Relaxed structures from a DFT study of an ordered monolayer of the thiol C6HF5S (R-SH → RS* + H*, R = pentafluorophenyl, H* on a surface anion) on bare monoclinic HfO2(-111)

They can include metastable forms, forms that only their symmetry keeps from distorting, and reference structures, such as a clean host or a free molecule. Many lattices were held, and may come from another functional. Learned potentials proposed many of the starting structures, and made any amorphous part.

A slab (18 C, 15 F, 3 H, 24 Hf, 48 O and 3 S atoms), relaxed in rev-vdW-DF2 with the first 24 atoms held:
111
Lattice="-4.9449 11.0328 0 -6.2653 -3.6776 0 0 0 36" pbc="T T F"
O -3.946 3.174 1
O -9.551 6.852 1
O -1.28 0.416 1.448
O -6.885 4.093 1.448
O -7.486 0.5 1.553
O -6.825 7.855 1.553
O -3.707 0.628 1.949
Hf -2.428 2.306 1.904
O -9.312 4.306 1.949
Hf -8.034 5.984 1.904
O -4.494 -1.69 2.135
O -3.834 5.665 2.135
Hf -2.475 -1.122 2.16
Hf -8.08 2.556 2.16
Hf -5.62 0.095 2.445
Hf -5.026 3.994 2.425
Hf -4.96 7.45 2.445
Hf -10.631 7.671 2.425
O -6.045 2.098 2.943
O -5.384 9.454 2.943
O -6.836 -1.469 3.154
O -6.176 5.886 3.154
O -3.357 3.061 3.492
O -8.963 6.738 3.492
O -2.53 -0.768 4.139
O -8.142 2.896 4.117
O -5.218 0.171 4.505
O -4.581 7.533 4.508
O -6.023 -3.394 4.746
O -5.38 3.944 4.736
Hf -6.372 2.022 5.022
Hf -5.731 9.391 5.055
O -7.65 0.418 5.198
O -7.001 7.785 5.209
Hf -6.542 -1.408 5.293
Hf -5.895 5.928 5.309
Hf -3.34 3.506 5.482
Hf -8.942 7.192 5.485
O -2.204 1.684 5.583
O -7.836 5.352 5.564
Hf -9.119 3.777 5.724
Hf -3.466 0.11 5.781
O -3.82 5.486 6.044
O -4.496 -1.824 6.088
O -4.634 1.921 6.27
O -10.245 5.617 6.305
O -1.757 -0.798 6.644
O -7.43 2.835 6.57
O -5.827 6.404 7.312
O -6.518 -0.938 7.362
O -8.63 7.257 7.613
O -2.959 3.544 7.651
O -9.487 3.673 7.812
O -3.766 0.085 7.91
Hf -4.797 -1.943 8.212
O -5.435 3.817 8.184
Hf -4.141 5.403 8.205
Hf -4.291 2.055 8.437
Hf -9.839 5.671 8.422
Hf -7.402 3.256 8.503
O -10.967 7.49 8.497
Hf -1.73 -0.525 8.694
O -6.188 1.461 8.743
O -5.524 8.776 8.765
Hf -7.5 -0.059 8.9
O -7.839 5.191 8.936
Hf -6.911 7.188 8.896
O -7.97 9.043 9.241
O -8.598 1.738 9.261
O -2.294 1.674 9.357
O -5.853 -1.055 9.834
O -5.248 6.216 9.79
H -2.145 1.367 10.318
S -4.593 3.334 10.697
H -5.05 6.015 10.723
F -3.736 8.317 10.726
H -5.677 -1.294 10.766
S -8.343 7.104 11.059
S -0.953 -0.013 11.266
F -7.905 0.111 11.381
C -8.999 4.505 11.67
F -3.878 -0.774 11.935
C -8.127 5.571 11.875
C -3.693 2.751 12.084
F -3.618 6.03 12.227
C -2.36 3.067 12.329
C -8.987 3.347 12.434
C -6.536 10.085 12.605
C -2.944 -1.234 12.819
F -5.626 1.652 12.901
C -7.162 5.377 12.871
C -4.334 2.001 13.079
F -6.234 6.339 13.099
C -1.684 2.693 13.481
C -8.051 3.216 13.458
F -10.585 6.147 13.461
C -5.65 9.599 13.582
F -6.662 -0.656 13.657
C -7.12 4.233 13.663
C -3.391 -1.98 13.906
F -4.694 -2.288 14.042
C -3.693 1.605 14.247
F -8.046 2.109 14.223
C -2.357 1.95 14.449
F -6.175 4.097 14.615
C -6.072 8.869 14.688
C -7.424 8.586 14.849
F -4.345 0.875 15.173
F -1.713 1.549 15.559
F -5.171 8.399 15.577
F -7.846 7.831 15.884

A slab (18 C, 15 F, 3 H, 24 Hf, 48 O and 3 S atoms), relaxed in rev-vdW-DF2 with the first 24 atoms held:
111
Lattice="-11.8704 0 0 -0.6602 -7.3552 0 0 0 36" pbc="T T F"
O -4.606 -4.181 1
O -10.211 -0.504 1
O -1.94 -6.94 1.448
O -7.545 -3.262 1.448
O -8.146 -6.856 1.553
O -1.881 -3.178 1.553
O -4.367 -6.727 1.949
Hf -3.089 -5.049 1.904
O -9.972 -3.049 1.949
Hf -8.694 -1.371 1.904
O -10.76 -5.368 2.135
O -4.494 -1.69 2.135
Hf -8.74 -4.799 2.16
Hf -2.475 -1.122 2.16
Hf -6.28 -7.26 2.445
Hf -11.952 -7.039 2.425
Hf -11.885 -3.583 2.445
Hf -5.687 -3.361 2.425
O -6.705 -5.257 2.943
O -0.44 -1.579 2.943
O -1.231 -5.147 3.154
O -6.836 -1.469 3.154
O -4.018 -4.295 3.492
O -9.623 -0.617 3.492
O -8.802 -4.454 4.141
O -2.535 -0.774 4.117
O -5.905 -7.171 4.505
O -11.484 -3.515 4.509
O -6.041 -3.405 4.726
O -12.289 -7.079 4.754
Hf -0.769 -1.66 5.028
Hf -7.053 -5.316 5.051
O -8.321 -6.933 5.227
O -2.048 -3.254 5.191
Hf -0.934 -5.091 5.318
Hf -6.561 -1.424 5.277
Hf -3.998 -3.837 5.47
Hf -9.61 -0.182 5.502
O -2.873 -5.671 5.577
O -8.491 -2.006 5.565
Hf -4.167 -7.232 5.72
Hf -9.75 -3.584 5.789
O -4.516 -1.843 6.037
O -10.724 -5.534 6.102
O -5.29 -5.398 6.29
O -10.917 -1.771 6.293
O -8.027 -4.478 6.643
O -1.824 -0.83 6.57
O -0.85 -4.579 7.324
O -6.545 -0.988 7.334
O -3.665 -3.758 7.606
O -9.249 -0.174 7.657
O -4.545 -7.328 7.799
O -10.034 -3.614 7.928
O -12.358 -7.206 8.213
Hf -11.073 -5.63 8.234
Hf -4.795 -1.948 8.18
Hf -4.859 -5.337 8.436
O -6.032 -3.561 8.468
Hf -10.597 -1.65 8.467
Hf -1.801 -0.418 8.506
O -6.821 -5.936 8.723
Hf -8 -4.19 8.678
O -0.614 -2.221 8.787
Hf -1.973 -3.802 8.905
Hf -7.494 -0.114 8.867
O -2.869 -5.824 8.964
O -3.03 -1.904 9.218
O -9.25 -5.703 9.258
O -8.564 -2.033 9.355
O -12.196 -4.784 9.811
O -5.893 -1.133 9.802
H -8.319 -2.333 10.294
F -5.008 -6.402 10.613
H -12.163 -5.182 10.703
H -5.633 -1.265 10.735
S -10.89 -0.31 10.744
S -3.593 -3.745 10.967
F -10.141 -3.768 11.184
S -7.13 -3.801 11.264
F -7.905 -0.133 11.417
C -4.249 -6.307 11.774
C -3.565 -5.128 12.039
C -10.063 -0.882 12.181
C -9.626 -4.409 12.274
F -4.389 -1.12 12.348
C -8.241 -4.459 12.44
C -8.689 -0.751 12.383
C -3.656 -0.023 12.65
F -11.853 -4.923 12.927
F -0.253 -1.61 13.133
C -10.522 -4.942 13.189
C -10.786 -1.449 13.244
C -2.942 -5.057 13.295
C -8.042 -1.162 13.542
C -7.793 -5.035 13.64
F -2.331 -3.917 13.673
F -6.713 -1 13.685
C -3.646 -7.298 13.869
F -6.466 -5.121 13.89
C -2.957 -6.127 14.189
C -10.049 -5.495 14.377
C -10.173 -1.866 14.422
C -8.672 -5.53 14.603
C -8.791 -1.731 14.571
F -3.026 -0.97 14.734
F -10.905 -6.023 15.274
F -2.319 -6.035 15.371
F -10.899 -2.415 15.413
F -8.199 -6.091 15.735
F -8.184 -2.148 15.696

A slab (18 C, 15 F, 3 H, 24 Hf, 48 O and 3 S atoms), relaxed in rev-vdW-DF2 with the first 24 atoms held:
111
Lattice="-11.8704 0 0 -0.6602 -7.3552 0 0 0 36" pbc="T T F"
O -4.606 -4.181 1
O -10.211 -0.504 1
O -1.94 -6.94 1.448
O -7.545 -3.262 1.448
O -8.146 -6.856 1.553
O -1.881 -3.178 1.553
O -4.367 -6.727 1.949
Hf -3.089 -5.049 1.904
O -9.972 -3.049 1.949
Hf -8.694 -1.371 1.904
O -10.76 -5.368 2.135
O -4.494 -1.69 2.135
Hf -8.74 -4.799 2.16
Hf -2.475 -1.122 2.16
Hf -6.28 -7.26 2.445
Hf -11.952 -7.039 2.425
Hf -11.885 -3.583 2.445
Hf -5.687 -3.361 2.425
O -6.705 -5.257 2.943
O -0.44 -1.579 2.943
O -1.231 -5.147 3.154
O -6.836 -1.469 3.154
O -4.018 -4.295 3.492
O -9.623 -0.617 3.492
O -8.802 -4.455 4.141
O -2.535 -0.774 4.117
O -5.905 -7.171 4.505
O -11.484 -3.515 4.509
O -6.041 -3.405 4.726
O -12.289 -7.079 4.754
Hf -0.768 -1.66 5.029
Hf -7.054 -5.316 5.051
O -8.321 -6.933 5.227
O -2.048 -3.254 5.191
Hf -0.934 -5.091 5.318
Hf -6.562 -1.424 5.276
Hf -3.998 -3.837 5.47
Hf -9.611 -0.182 5.502
O -2.873 -5.672 5.577
O -8.491 -2.006 5.565
Hf -4.166 -7.233 5.719
Hf -9.75 -3.584 5.79
O -4.516 -1.843 6.037
O -10.724 -5.534 6.102
O -5.29 -5.398 6.29
O -10.918 -1.771 6.293
O -8.027 -4.477 6.643
O -1.824 -0.83 6.57
O -0.85 -4.58 7.324
O -6.545 -0.989 7.333
O -3.665 -3.757 7.606
O -9.25 -0.175 7.657
O -4.546 -7.329 7.798
O -10.034 -3.614 7.928
O -12.358 -7.207 8.214
Hf -11.074 -5.63 8.234
Hf -4.796 -1.948 8.18
Hf -4.86 -5.338 8.433
O -6.031 -3.561 8.47
Hf -10.597 -1.651 8.468
Hf -1.801 -0.419 8.506
O -6.822 -5.937 8.72
Hf -8.001 -4.19 8.679
O -0.614 -2.221 8.787
Hf -1.974 -3.802 8.907
Hf -7.494 -0.114 8.866
O -2.871 -5.824 8.965
O -3.031 -1.904 9.219
O -9.25 -5.703 9.258
O -8.563 -2.033 9.355
O -12.197 -4.785 9.81
O -5.893 -1.132 9.801
H -8.318 -2.332 10.294
F -5.013 -6.392 10.612
H -12.161 -5.177 10.706
H -5.629 -1.257 10.734
S -10.888 -0.311 10.745
S -3.583 -3.742 10.975
F -10.14 -3.765 11.177
S -7.13 -3.8 11.263
F -7.903 -0.129 11.419
C -4.251 -6.304 11.771
C -3.562 -5.129 12.041
C -10.059 -0.882 12.182
C -9.628 -4.405 12.269
F -4.399 -1.118 12.334
C -8.243 -4.454 12.438
C -8.686 -0.748 12.385
C -3.661 -0.026 12.641
F -11.856 -4.92 12.916
F -0.249 -1.611 13.136
C -10.526 -4.937 13.182
C -10.782 -1.449 13.246
C -2.941 -5.067 13.299
C -8.039 -1.156 13.545
C -7.799 -5.027 13.641
F -2.328 -3.931 13.685
F -6.71 -0.989 13.689
C -3.649 -7.311 13.86
F -6.472 -5.112 13.894
C -2.958 -6.142 14.187
C -10.056 -5.487 14.372
C -10.167 -1.865 14.424
C -8.68 -5.518 14.604
C -8.786 -1.727 14.574
F -3.029 -0.989 14.716
F -10.914 -6.015 15.267
F -2.323 -6.058 15.37
F -10.893 -2.416 15.416
F -8.211 -6.073 15.74
F -8.179 -2.142 15.699

A slab (6 C, 5 F, 1 H, 12 Hf, 24 O and 1 S atoms), relaxed in rev-vdW-DF2 with the first 12 atoms held:
49
Lattice="6.2653 3.6776 0 -5.6051 3.6776 0 0 0 36" pbc="T T F"
O -3.946 3.174 1
O 4.985 4.093 1.448
O -1.22 4.177 1.553
Hf -2.428 2.306 1.904
O 2.559 4.306 1.949
O 1.771 1.988 2.135
Hf 3.791 2.556 2.16
Hf 0.645 3.773 2.445
Hf -5.026 3.994 2.425
O 0.221 5.776 2.943
O -0.571 2.208 3.154
O -3.358 3.061 3.492
O 3.73 2.898 4.132
O 1.036 3.854 4.506
O 0.227 0.274 4.739
Hf -0.114 5.703 5.035
O -1.39 4.101 5.201
Hf -0.291 2.261 5.305
Hf -3.343 3.51 5.482
O -2.222 1.674 5.572
Hf 2.768 3.781 5.756
O 1.765 1.828 6.057
O 1.627 5.612 6.282
O 4.488 2.856 6.623
O -0.244 2.735 7.341
O -2.992 3.592 7.61
O 2.404 3.677 7.846
Hf 1.476 1.732 8.203
O -5.373 3.804 8.441
Hf 2.031 5.68 8.432
Hf 4.517 3.21 8.586
Hf -1.305 3.517 8.91
O 0.113 5.095 8.862
O -2.18 1.507 8.975
O -2.35 5.387 9.286
O 0.373 2.561 9.867
H 0.846 2.922 10.64
S -3.357 2.793 10.801
F -0.156 6.707 11.148
C -4.285 3.958 11.746
C -0.07 0.237 11.89
C 1.985 1.252 12.51
F -2.27 5.024 12.453
C -0.769 1.048 12.775
F 4.17 4.575 12.943
C 1.306 2.124 13.361
C -0.079 2.016 13.504
F 1.979 3.041 14.084
F -0.739 2.824 14.355

A slab (6 C, 5 F, 1 H, 12 Hf, 24 O and 1 S atoms), relaxed in rev-vdW-DF2 with the first 12 atoms held:
49
Lattice="6.2653 3.6776 0 -5.6051 3.6776 0 0 0 36" pbc="T T F"
O -3.946 3.174 1
O 4.985 4.093 1.448
O -1.22 4.177 1.553
Hf -2.428 2.306 1.904
O 2.559 4.306 1.949
O 1.771 1.988 2.135
Hf 3.791 2.556 2.16
Hf 0.645 3.773 2.445
Hf -5.026 3.994 2.425
O 0.221 5.776 2.943
O -0.571 2.208 3.154
O -3.358 3.061 3.492
O 3.727 2.893 4.133
O 1.031 3.844 4.501
O 0.232 0.272 4.734
Hf -0.114 5.7 5.038
O -1.387 4.103 5.236
Hf -0.284 2.25 5.29
Hf -3.345 3.499 5.492
O -2.223 1.676 5.56
Hf 2.762 3.784 5.753
O 1.778 1.818 6.069
O 1.621 5.601 6.274
O 4.512 2.915 6.616
O -0.239 2.684 7.321
O -3.026 3.564 7.648
O 2.421 3.672 7.849
Hf 1.476 1.713 8.235
Hf 2.041 5.642 8.486
Hf 4.5 3.221 8.578
O -5.359 3.792 8.615
O 0.054 5.103 8.714
Hf -1.25 3.503 8.864
O -2.194 1.565 9.048
O -2.345 5.366 9.295
O 0.411 2.608 9.857
H 0.931 3.236 10.437
S 1.755 5.21 11.027
F -2.084 3.376 11.262
C 3.3 4.879 11.795
C -1.963 2.163 11.93
F 2.7 2.615 12.275
C 3.584 3.633 12.379
C -0.803 1.971 12.664
F 0.083 2.972 12.814
C 4.763 3.387 13.086
C -0.56 0.725 13.242
F -0.627 5.859 13.644
F 0.572 0.507 13.936
